Relaxed structures from a DFT study of an N vacancy near the interface of SiO2 on the polar faces of GaN

They can include metastable forms and reference structures, such as a clean host or a free molecule. Learned potentials proposed many of the starting structures, and made any amorphous part.

A periodic cell (Ga79H6N74O73Si33, charge +1), relaxed in HSE06:
265
Lattice="11.4786 0 0 -0.4415 11.4701 0 0.483 -0.349 25.1699" pbc="T T T"
N 2.31 8.86 0.448
N 8.463 7.215 0.516
N 4.596 11.126 0.62
N 9.385 4.195 0.716
N 3.228 5.745 0.73
N 0.124 6.493 0.729
N 5.414 8.02 0.703
N 6.25 4.89 0.76
N 10.714 9.575 0.835
N 1.894 0.472 0.859
N 10.315 1.199 0.918
N 7.197 1.937 0.915
N 1.015 3.479 0.86
N 7.723 10.362 0.863
N 4.114 2.732 0.98
Ga 4.076 9.36 1.22
Ga 8.015 5.444 1.259
Ga 1.886 7.076 1.266
Ga 10.259 7.747 1.25
Ga 7.201 8.557 1.324
Ga 1.035 10.1 1.315
Ga 6.759 0.123 1.39
Ga 3.721 0.893 1.358
Ga 8.979 2.441 1.437
Ga 2.767 4.006 1.44
Ga 11.129 4.752 1.361
Ga 5.001 6.213 1.376
Ga 0.566 1.713 1.5
Ga 5.88 3.197 1.533
Ga 9.458 10.9 1.496
N 10.254 7.785 3.249
N 4.093 9.326 3.227
N 3.679 0.9 3.343
N 11.151 4.733 3.325
N 8.061 5.505 3.266
N 4.99 6.263 3.326
N 1.902 7.056 3.256
N 7.19 8.543 3.286
N 1.024 10.079 3.284
N 6.752 0.129 3.355
N 0.584 1.686 3.425
N 8.951 2.445 3.397
N 2.768 3.987 3.377
N 9.418 10.853 3.424
N 5.869 3.203 3.454
Ga 9.381 4.246 3.94
Ga 3.216 5.779 3.947
Ga 0.125 6.533 3.895
Ga 8.511 7.273 3.918
Ga 5.412 8.059 3.919
Ga 2.349 8.826 3.927
Ga 10.746 9.551 3.941
Ga 1.912 0.384 3.961
Ga 10.29 1.177 4.019
Ga 7.189 1.906 4.008
Ga 4.082 2.687 4.003
Ga 1.002 3.481 3.993
Ga 6.318 5.006 3.973
Ga 7.636 10.323 3.966
Ga 4.543 11.086 3.958
N 1.893 0.386 5.92
N 7.17 1.918 5.95
N 0.998 3.466 5.928
N 9.38 4.244 5.914
N 3.235 5.766 5.901
N 0.13 6.528 5.875
N 8.51 7.283 5.907
N 5.424 8.051 5.9
N 2.35 8.833 5.894
N 10.747 9.561 5.899
N 7.633 10.322 5.928
N 4.543 11.092 5.928
N 10.283 1.168 5.972
N 4.079 2.7 5.961
N 6.321 5.009 5.955
Ga 3.648 0.894 6.549
Ga 8.934 2.448 6.525
Ga 11.161 4.74 6.517
Ga 8.081 5.513 6.513
Ga 1.91 7.045 6.496
Ga 10.283 7.799 6.526
Ga 9.413 10.821 6.536
Ga 6.751 0.127 6.56
Ga 0.594 1.675 6.558
Ga 5.857 3.214 6.551
Ga 2.749 3.998 6.553
Ga 4.984 6.279 6.567
Ga 7.18 8.551 6.559
Ga 4.109 9.315 6.569
Ga 1.015 10.086 6.569
N 1.927 7.048 8.427
N 6.76 0.132 8.52
N 3.635 0.897 8.504
N 0.597 1.671 8.516
N 8.899 2.485 8.455
N 5.84 3.232 8.506
N 2.704 4.012 8.498
N 11.12 4.726 8.462
N 4.997 6.268 8.54
N 10.252 7.792 8.482
N 7.196 8.524 8.528
N 4.126 9.309 8.547
N 1.006 10.088 8.548
N 9.426 10.814 8.488
Ga 10.26 1.182 9.001
Ga 0.158 6.525 8.993
Ga 7.156 1.94 9.131
Ga 4.022 2.716 9.064
Ga 9.348 4.253 9.095
Ga 2.327 8.799 9.14
Ga 4.538 11.129 9.121
Ga 1.894 0.394 9.225
Ga 0.957 3.456 9.186
Ga 3.189 5.772 9.18
Ga 8.517 7.274 9.187
Ga 5.453 8.029 9.215
Ga 10.739 9.55 9.207
Ga 7.672 10.334 9.158
Ga 6.138 4.944 9.312
N 10.215 1.187 10.873
N 3.975 2.758 10.945
N 0.212 6.523 10.854
N 9.325 4.223 11.023
N 7.109 1.955 11.071
N 3.216 5.765 11.099
N 8.492 7.258 11.147
N 2.361 8.8 11.086
N 7.731 10.363 11.098
N 4.52 11.151 11.1
N 0.873 3.431 11.201
N 5.47 8.052 11.224
N 10.775 9.484 11.244
N 1.913 0.407 11.275
N 6.196 4.949 11.267
Ga 4.112 9.345 11.476
Ga 8.908 2.418 11.637
Ga 11.086 4.849 11.586
Ga 6.788 0.154 11.686
Ga 3.729 1.043 11.732
Ga 0.414 1.569 11.703
Ga 5.701 3.094 11.75
Ga 10.339 7.593 11.664
Ga 9.525 10.912 11.666
Ga 2.696 3.996 11.787
Ga 8.005 5.451 11.771
Ga 1.879 7.003 11.78
Ga 7.254 8.624 11.875
Ga 1.084 10.035 11.922
Ga 4.886 6.282 11.977
O 10.589 6.05 13.027
O 10.96 0.355 13.154
O 4.867 2.05 13.205
H 2.709 3.924 13.315
H 1.649 6.929 13.29
O 6.637 -0.167 13.421
O 8.951 2.017 13.399
O 8.172 5.292 13.549
O 7.407 8.949 13.658
O 1.482 9.773 13.659
O 4.785 6.384 13.79
Si 9.823 0.95 14.229
Si 9.588 5.578 14.241
Si 7.073 10.367 14.383
O 8.5 11.136 14.694
Si 4.946 2.421 14.818
O 6.048 3.627 14.878
O 10.149 4.256 14.945
O 3.138 8.061 14.912
Si 2.379 9.487 14.954
O 3.553 10.617 14.97
Si 3.917 6.664 15.129
O 3.496 2.907 15.327
O 2.811 5.472 15.306
O 9.603 6.825 15.265
O 10.577 1.69 15.443
O 5.416 1.188 15.73
O 0.974 3.499 15.679
O 6.114 10.249 15.693
Si 10.887 3.209 15.928
Si 2.482 4.018 15.932
O 7.365 5.828 16.023
Si 4.742 11.069 15.98
Si 6.769 4.305 16.169
O 1.518 9.566 16.301
Si 8.508 6.932 16.441
O 4.774 6.769 16.537
O 7.897 3.289 16.702
O 8.182 8.508 16.665
O 10.49 9.851 16.856
O 5.616 4.434 17.3
O 10.339 3.346 17.459
O 2.615 4.117 17.512
Si 0.482 9.578 17.513
Si 9.016 9.634 17.498
O 4.255 10.795 17.491
O 8.106 10.957 17.683
Si 5.264 5.923 17.857
O 9.108 6.448 17.859
Si 8.814 3.193 18.044
O 0.527 8.152 18.299
O 0.893 10.781 18.532
O 6.599 6.415 18.68
O 8.573 1.807 18.814
Si 2.743 4.855 18.924
O 4.059 5.807 18.918
Si 4.886 -0.193 19.026
Si 8.012 0.306 18.992
O 9.378 9.189 19.016
O 8.352 4.348 19.09
Si 8.131 5.955 19.058
O 6.426 0.26 19.156
O 1.455 5.788 19.213
O 3.997 1.139 19.283
Si 0.989 7.289 19.594
O 2.906 3.637 19.95
O 4.032 10.031 20.004
Si 1.195 -0.153 20.062
O 2.267 8.032 20.239
O 1.65 1.384 20.282
Si 3.129 2.082 20.284
O 8.158 11.08 20.337
O 8.6 6.611 20.448
Si 9.433 10.098 20.363
O 10.701 11.085 20.498
O 11.228 7.135 20.648
Si 2.873 9.36 20.933
O 1.687 10.449 21.047
Si 9.764 7.359 21.288
O 9.466 8.942 21.477
O 3.958 2.184 21.666
O 5.354 0.047 22.352
O 3.248 8.919 22.46
Si 4.832 1.485 22.808
O 9.65 6.755 22.816
O 5.729 8.966 23.434
O 4.936 4.495 23.514
O 1.136 7.652 23.531
O 9.79 2.239 23.637
O 6.04 2.251 23.579
O 11.065 4.605 23.563
O 2.34 5.044 23.579
O 8.372 4.426 23.662
O 6.975 6.569 23.667
O 7.793 -0.243 23.838
O 1.126 1.185 23.756
O 4.276 6.923 23.824
O 8.318 8.638 23.85
Si 2.308 8.701 23.779
Ga 5.608 10.707 23.787
Ga 0.778 5.903 23.93
Si 8.53 7.052 23.94
O 1.674 10.203 23.885
O 9.913 10.652 23.854
O 3.704 1.048 23.962
Ga 6.61 4.008 23.966
Ga 10.86 0.894 24.105
Si 9.8 3.777 24.058
Si 3.787 5.392 24.1
Si 5.74 7.563 24.1
Si 2.325 0.282 24.268
Si 8.448 10.169 24.262
H 1.509 3.074 25.008
H 11.14 9.35 24.99
H 7.648 1.554 25.06
H 4.678 2.398 25.135

A periodic cell (Ga79H6N74O73Si33, net moment 1 μB), relaxed in HSE06:
265
Lattice="11.4786 0 0 -0.4415 11.4701 0 0.483 -0.349 25.1699" pbc="T T T"
N 2.322 8.852 0.447
N 8.476 7.209 0.509
N 4.608 11.118 0.621
N 9.401 4.185 0.7
N 6.266 4.883 0.749
N 3.244 5.735 0.726
N 0.139 6.486 0.719
N 5.427 8.013 0.702
N 1.035 3.467 0.848
N 10.728 9.566 0.83
N 1.91 0.463 0.857
N 10.331 1.187 0.906
N 7.206 1.928 0.904
N 7.734 10.356 0.858
N 4.133 2.723 0.977
Ga 4.089 9.351 1.228
Ga 11.149 4.741 1.35
Ga 8.031 5.436 1.259
Ga 1.901 7.065 1.27
Ga 10.272 7.738 1.255
Ga 7.215 8.548 1.331
Ga 1.046 10.091 1.322
Ga 6.772 0.116 1.397
Ga 3.736 0.888 1.368
Ga 8.99 2.428 1.425
Ga 2.785 3.996 1.442
Ga 5.018 6.202 1.383
Ga 0.58 1.705 1.499
Ga 5.898 3.194 1.538
Ga 9.471 10.889 1.497
N 8.081 5.493 3.247
N 10.265 7.773 3.243
N 4.105 9.319 3.227
N 3.694 0.896 3.345
N 11.178 4.725 3.301
N 5.01 6.253 3.326
N 1.918 7.048 3.252
N 7.204 8.532 3.284
N 1.034 10.07 3.285
N 6.764 0.12 3.354
N 0.597 1.677 3.418
N 8.962 2.424 3.372
N 2.789 3.979 3.373
N 9.431 10.839 3.419
N 5.888 3.202 3.451
Ga 9.405 4.227 3.916
Ga 0.136 6.523 3.898
Ga 8.522 7.253 3.934
Ga 5.426 8.05 3.927
Ga 2.361 8.817 3.934
Ga 1.925 0.377 3.967
Ga 10.302 1.165 4.016
Ga 7.203 1.902 4.011
Ga 4.105 2.686 4.015
Ga 1.021 3.473 3.99
Ga 6.35 5.004 4
Ga 3.235 5.771 3.953
Ga 10.754 9.535 3.95
Ga 7.648 10.312 3.973
Ga 4.556 11.08 3.967
N 9.434 4.197 5.843
N 1.908 0.378 5.92
N 7.18 1.916 5.946
N 1.027 3.454 5.919
N 3.249 5.763 5.898
N 0.138 6.522 5.87
N 8.514 7.258 5.9
N 5.43 8.049 5.898
N 2.358 8.827 5.894
N 10.752 9.542 5.905
N 7.64 10.313 5.928
N 4.552 11.089 5.929
N 10.3 1.146 5.962
N 4.106 2.702 5.967
N 6.365 5.017 5.963
Ga 8.954 2.438 6.508
Ga 11.178 4.724 6.503
Ga 1.917 7.036 6.501
Ga 10.268 7.776 6.545
Ga 9.42 10.808 6.54
Ga 6.763 0.127 6.566
Ga 3.663 0.9 6.557
Ga 0.605 1.669 6.554
Ga 5.887 3.237 6.578
Ga 2.769 3.996 6.558
Ga 8.166 5.458 6.611
Ga 5.007 6.27 6.579
Ga 7.194 8.53 6.564
Ga 4.117 9.31 6.574
Ga 1.019 10.077 6.572
N 8.908 2.472 8.435
N 11.149 4.718 8.445
N 1.906 7.053 8.428
N 6.758 0.15 8.523
N 3.642 0.919 8.508
N 0.599 1.668 8.508
N 5.869 3.299 8.531
N 2.712 4.014 8.498
N 4.956 6.287 8.538
N 10.191 7.765 8.503
N 7.176 8.543 8.528
N 4.113 9.324 8.55
N 0.992 10.087 8.546
N 9.421 10.811 8.489
Ga 10.258 1.184 8.992
Ga 9.32 4.295 8.987
Ga 0.134 6.525 8.985
Ga 7.156 1.971 9.126
Ga 4.057 2.752 9.069
Ga 2.317 8.8 9.136
Ga 4.538 11.142 9.119
Ga 1.897 0.396 9.216
Ga 0.965 3.456 9.174
Ga 3.185 5.778 9.181
Ga 8.409 7.208 9.233
Ga 5.438 8.031 9.213
Ga 10.716 9.528 9.202
Ga 7.664 10.338 9.157
Ga 6.244 5.072 9.349
N 10.207 1.197 10.864
N 0.196 6.535 10.85
N 3.963 2.766 10.95
N 9.297 4.251 10.956
N 7.099 1.969 11.071
N 3.195 5.775 11.107
N 2.35 8.809 11.083
N 7.719 10.374 11.103
N 4.514 11.159 11.1
N 0.862 3.436 11.189
N 8.486 7.28 11.211
N 5.457 8.059 11.235
N 10.77 9.496 11.24
N 1.905 0.413 11.268
N 6.155 4.954 11.348
Ga 11.056 4.85 11.546
Ga 4.103 9.351 11.465
Ga 8.901 2.449 11.604
Ga 6.78 0.171 11.68
Ga 3.719 1.05 11.72
Ga 0.407 1.58 11.684
Ga 10.327 7.606 11.661
Ga 9.517 10.922 11.652
Ga 5.688 3.114 11.756
Ga 2.681 4.003 11.783
Ga 7.979 5.456 11.771
Ga 1.859 7.01 11.775
Ga 7.242 8.635 11.889
Ga 1.075 10.044 11.911
Ga 4.866 6.284 11.998
O 10.609 6.01 13.031
O 10.956 0.361 13.149
O 4.846 2.048 13.213
H 2.679 3.927 13.313
H 1.636 6.969 13.289
O 6.628 -0.128 13.424
O 8.978 2.059 13.378
O 8.189 5.244 13.549
O 7.382 8.978 13.674
O 1.475 9.789 13.655
O 4.749 6.424 13.816
Si 9.822 0.974 14.21
Si 9.597 5.563 14.233
Si 7.061 10.401 14.381
O 8.487 11.172 14.691
Si 4.93 2.425 14.814
O 6.033 3.631 14.883
O 10.145 4.272 15.003
O 3.089 8.071 14.97
Si 2.359 9.509 14.955
O 3.55 10.622 14.966
Si 3.884 6.681 15.153
O 9.582 6.833 15.24
O 3.485 2.915 15.335
O 2.787 5.479 15.333
O 10.571 1.694 15.443
O 5.398 1.202 15.745
O 0.969 3.491 15.717
O 6.111 10.277 15.7
Si 2.475 4.019 15.947
Si 10.881 3.203 15.95
O 7.341 5.841 16.018
Si 4.732 11.082 15.978
Si 6.758 4.313 16.164
O 1.497 9.629 16.302
Si 8.497 6.935 16.422
O 4.748 6.778 16.562
O 7.889 3.303 16.705
O 8.173 8.509 16.668
O 10.474 9.863 16.861
O 5.611 4.44 17.305
O 10.332 3.321 17.485
O 2.63 4.108 17.528
Si 0.468 9.6 17.514
Si 9.001 9.638 17.499
O 4.239 10.798 17.49
O 8.089 10.958 17.689
O 9.098 6.443 17.841
Si 5.255 5.925 17.867
Si 8.799 3.193 18.049
O 0.529 8.166 18.288
O 0.87 10.794 18.548
O 6.594 6.422 18.684
O 8.542 1.811 18.822
Si 2.741 4.854 18.935
O 4.062 5.798 18.943
Si 4.867 -0.187 19.022
Si 7.993 0.307 18.996
Si 8.127 5.96 19.048
O 9.37 9.197 19.018
O 8.345 4.353 19.095
O 6.407 0.261 19.162
O 1.452 5.795 19.203
O 3.977 1.146 19.276
Si 0.986 7.296 19.582
O 2.883 3.639 19.97
O 4.013 10.04 20.003
Si 1.181 -0.152 20.08
O 2.265 8.033 20.232
O 1.645 1.381 20.308
Si 3.122 2.083 20.294
O 8.143 11.08 20.34
O 8.601 6.618 20.434
Si 9.421 10.103 20.367
O 10.684 11.094 20.514
O 11.224 7.145 20.635
Si 2.865 9.358 20.936
O 1.67 10.437 21.055
Si 9.761 7.361 21.283
O 9.459 8.942 21.475
O 3.974 2.177 21.661
O 5.363 0.037 22.355
O 3.255 8.911 22.454
Si 4.844 1.477 22.808
O 9.651 6.753 22.805
O 5.736 8.958 23.433
O 4.95 4.492 23.503
O 11.074 4.607 23.545
O 1.152 7.644 23.521
O 6.052 2.247 23.571
O 9.817 2.234 23.616
O 8.383 4.409 23.643
O 2.355 5.037 23.573
O 1.141 1.169 23.744
O 6.986 6.563 23.665
O 7.802 -0.251 23.828
O 4.287 6.917 23.821
O 8.326 8.634 23.843
Si 2.324 8.691 23.783
O 9.921 10.645 23.841
Ga 5.616 10.699 23.796
Ga 0.793 5.896 23.93
Si 8.539 7.05 23.94
O 1.693 10.195 23.882
O 3.714 1.046 23.957
Si 9.815 3.77 24.047
Ga 6.623 4.004 23.968
Ga 10.875 0.884 24.102
Si 3.801 5.384 24.1
Si 5.751 7.557 24.104
Si 2.34 0.273 24.269
Si 8.458 10.164 24.261
H 1.535 3.059 24.997
H 11.155 9.339 24.986
H 7.648 1.542 25.05
H 4.698 2.387 25.133

A periodic cell (Ga79H6N74O73Si33, charge -1), relaxed in HSE06:
265
Lattice="11.4786 0 0 -0.4415 11.4701 0 0.483 -0.349 25.1699" pbc="T T T"
N 2.319 8.857 0.444
N 8.477 7.216 0.499
N 4.608 11.122 0.611
N 9.401 4.191 0.685
N 6.266 4.892 0.738
N 3.244 5.742 0.721
N 0.137 6.494 0.711
N 5.428 8.02 0.697
N 1.039 3.473 0.834
N 10.729 9.57 0.825
N 7.735 10.358 0.843
N 1.912 0.467 0.854
N 10.333 1.189 0.892
N 7.202 1.933 0.885
N 4.135 2.731 0.967
Ga 4.089 9.358 1.231
Ga 11.151 4.747 1.34
Ga 8.033 5.443 1.258
Ga 1.898 7.069 1.273
Ga 10.269 7.743 1.26
Ga 7.217 8.552 1.336
Ga 1.044 10.097 1.33
Ga 6.774 0.122 1.391
Ga 3.74 0.897 1.366
Ga 8.987 2.43 1.407
Ga 2.788 4.003 1.44
Ga 5.019 6.209 1.386
Ga 0.58 1.713 1.491
Ga 5.9 3.204 1.535
Ga 9.471 10.892 1.492
N 8.085 5.502 3.233
N 1.915 7.059 3.247
N 10.259 7.78 3.241
N 4.102 9.331 3.223
N 6.763 0.131 3.342
N 3.699 0.911 3.337
N 8.961 2.425 3.343
N 11.189 4.737 3.28
N 5.012 6.264 3.323
N 7.206 8.538 3.283
N 1.031 10.079 3.287
N 0.6 1.688 3.404
N 5.894 3.22 3.441
N 2.796 3.992 3.367
N 9.43 10.844 3.409
Ga 9.415 4.229 3.893
Ga 0.132 6.534 3.902
Ga 5.426 8.062 3.933
Ga 2.36 8.824 3.937
Ga 1.929 0.391 3.961
Ga 10.302 1.175 4
Ga 7.204 1.916 4.005
Ga 4.116 2.703 4.017
Ga 1.025 3.486 3.983
Ga 6.361 5.02 4.016
Ga 3.236 5.787 3.957
Ga 8.52 7.253 3.96
Ga 10.748 9.537 3.96
Ga 7.644 10.321 3.972
Ga 4.557 11.093 3.968
N 9.471 4.182 5.787
N 1.917 0.395 5.906
N 10.308 1.151 5.935
N 7.18 1.938 5.934
N 1.044 3.467 5.905
N 3.242 5.791 5.896
N 0.128 6.542 5.867
N 8.502 7.252 5.917
N 5.423 8.073 5.895
N 2.354 8.838 5.892
N 10.742 9.544 5.914
N 7.63 10.331 5.918
N 4.551 11.11 5.924
N 4.124 2.728 5.963
N 6.379 5.048 5.963
Ga 0.607 1.683 6.536
Ga 8.964 2.448 6.486
Ga 11.187 4.736 6.493
Ga 1.898 7.051 6.519
Ga 9.409 10.827 6.526
Ga 6.761 0.155 6.569
Ga 3.67 0.93 6.555
Ga 5.907 3.28 6.595
Ga 2.78 4.018 6.553
Ga 5.008 6.291 6.588
Ga 10.24 7.774 6.581
Ga 7.191 8.544 6.574
Ga 4.111 9.333 6.577
Ga 1.017 10.095 6.556
Ga 8.218 5.413 6.69
N 8.921 2.462 8.405
N 11.185 4.738 8.43
N 6.744 0.208 8.522
N 3.649 0.974 8.502
N 0.602 1.683 8.482
N 5.904 3.396 8.546
N 2.729 4.047 8.483
N 4.897 6.347 8.534
N 1.851 7.081 8.452
N 7.128 8.626 8.527
N 4.076 9.375 8.549
N 0.984 10.123 8.52
N 9.398 10.85 8.468
N 10.123 7.768 8.551
Ga 9.303 4.335 8.863
Ga 10.259 1.214 8.975
Ga 0.083 6.537 9.029
Ga 7.165 2.034 9.122
Ga 4.095 2.818 9.064
Ga 0.983 3.475 9.138
Ga 2.287 8.83 9.136
Ga 10.692 9.576 9.13
Ga 4.53 11.187 9.118
Ga 1.904 0.431 9.194
Ga 3.159 5.815 9.185
Ga 5.401 8.082 9.207
Ga 7.642 10.386 9.155
Ga 8.199 7.156 9.285
Ga 6.308 5.25 9.374
N 10.203 1.258 10.85
N 3.97 2.815 10.942
N 9.272 4.303 10.867
N 0.108 6.575 10.938
N 7.097 2.016 11.077
N 0.88 3.454 11.114
N 3.151 5.821 11.116
N 2.318 8.842 11.081
N 7.7 10.424 11.11
N 4.503 11.197 11.099
N 5.425 8.101 11.245
N 10.77 9.621 11.151
N 1.913 0.453 11.254
N 8.461 7.353 11.298
N 6.148 5.008 11.396
Ga 10.264 7.808 11.429
Ga 4.072 9.391 11.457
Ga 0.418 1.627 11.623
Ga 8.9 2.52 11.591
Ga 11.034 4.811 11.555
Ga 9.493 10.995 11.627
Ga 6.766 0.224 11.685
Ga 3.722 1.104 11.712
Ga 5.687 3.175 11.748
Ga 2.66 4.035 11.767
Ga 7.995 5.492 11.776
Ga 1.812 7.045 11.812
Ga 7.201 8.693 11.917
Ga 1.065 10.099 11.895
Ga 4.837 6.316 12.006
O 10.938 0.333 13.129
O 4.817 2.065 13.204
H 2.644 3.936 13.295
O 10.98 5.326 13.294
H 1.63 7.042 13.327
O 6.611 -0.047 13.439
O 9.043 2.104 13.37
O 8.341 5.15 13.506
O 1.444 9.79 13.643
O 7.306 9.032 13.699
O 4.71 6.413 13.831
Si 9.839 0.978 14.198
Si 9.729 5.334 14.281
Si 7.027 10.464 14.392
O 8.459 11.215 14.7
Si 4.89 2.437 14.803
O 6.042 3.595 14.893
Si 2.336 9.509 14.937
O 3.526 10.624 14.936
O 3.08 8.08 14.994
Si 3.858 6.678 15.168
O 9.666 6.725 15.165
O 3.437 2.946 15.29
O 9.91 4.171 15.372
O 2.737 5.5 15.373
O 10.626 1.626 15.451
O 6.083 10.332 15.719
O 5.31 1.219 15.764
O 0.907 3.515 15.809
Si 2.433 4.026 15.955
O 7.396 5.756 15.998
Si 4.678 11.095 15.973
Si 10.85 3.102 16.085
Si 6.783 4.246 16.183
O 1.484 9.634 16.29
Si 8.585 6.838 16.355
O 4.746 6.762 16.568
O 8.242 8.418 16.616
O 7.836 3.186 16.794
O 10.474 9.852 16.873
O 5.616 4.418 17.299
O 2.68 4.063 17.53
Si 0.471 9.594 17.511
Si 9.001 9.566 17.483
O 4.158 10.782 17.473
O 10.323 3.078 17.636
O 8.068 10.875 17.702
O 9.141 6.359 17.807
Si 5.271 5.901 17.858
Si 8.761 3.081 18.126
O 0.544 8.163 18.296
O 0.881 10.79 18.541
O 6.623 6.391 18.659
O 8.448 1.722 18.923
Si 2.762 4.826 18.926
Si 4.808 -0.226 19.007
Si 7.945 0.2 19.015
O 4.088 5.765 18.952
Si 8.154 5.91 19.017
O 9.364 9.119 19.005
O 8.348 4.301 19.122
O 6.361 0.143 19.154
O 1.467 5.77 19.153
O 3.963 1.134 19.276
Si 0.991 7.258 19.569
O 2.857 3.618 19.977
O 3.939 10.018 19.995
Si 1.151 -0.179 20.076
O 1.641 1.341 20.335
Si 3.108 2.064 20.299
O 2.263 7.971 20.255
Si 9.411 10.038 20.346
O 8.618 6.583 20.405
O 8.09 10.954 20.352
O 10.637 11.084 20.455
O 11.235 7.071 20.62
Si 2.819 9.322 20.944
O 1.59 10.365 21.057
Si 9.775 7.31 21.268
O 9.513 8.896 21.463
O 3.97 2.168 21.658
O 5.365 0.033 22.348
O 3.242 8.909 22.46
Si 4.846 1.472 22.803
O 9.644 6.725 22.796
O 5.741 8.958 23.421
O 4.946 4.494 23.496
O 11.078 4.607 23.532
O 1.14 7.651 23.519
O 6.052 2.249 23.558
O 9.827 2.236 23.601
O 8.38 4.398 23.625
O 2.356 5.049 23.565
O 1.147 1.172 23.734
O 6.988 6.568 23.661
O 7.803 -0.251 23.812
O 4.291 6.92 23.816
O 8.339 8.639 23.816
Si 2.312 8.694 23.793
Ga 5.617 10.697 23.793
O 9.922 10.651 23.821
Ga 0.79 5.9 23.929
Si 8.542 7.055 23.933
O 1.685 10.2 23.88
O 3.718 1.041 23.952
Si 9.815 3.772 24.036
Ga 6.621 4.008 23.964
Ga 10.88 0.886 24.095
Si 3.802 5.39 24.098
Si 5.753 7.561 24.102
Si 8.461 10.167 24.247
Si 2.341 0.276 24.27
H 7.636 1.548 25.033
H 1.543 3.064 24.984
H 11.16 9.338 24.981
H 4.7 2.396 25.124
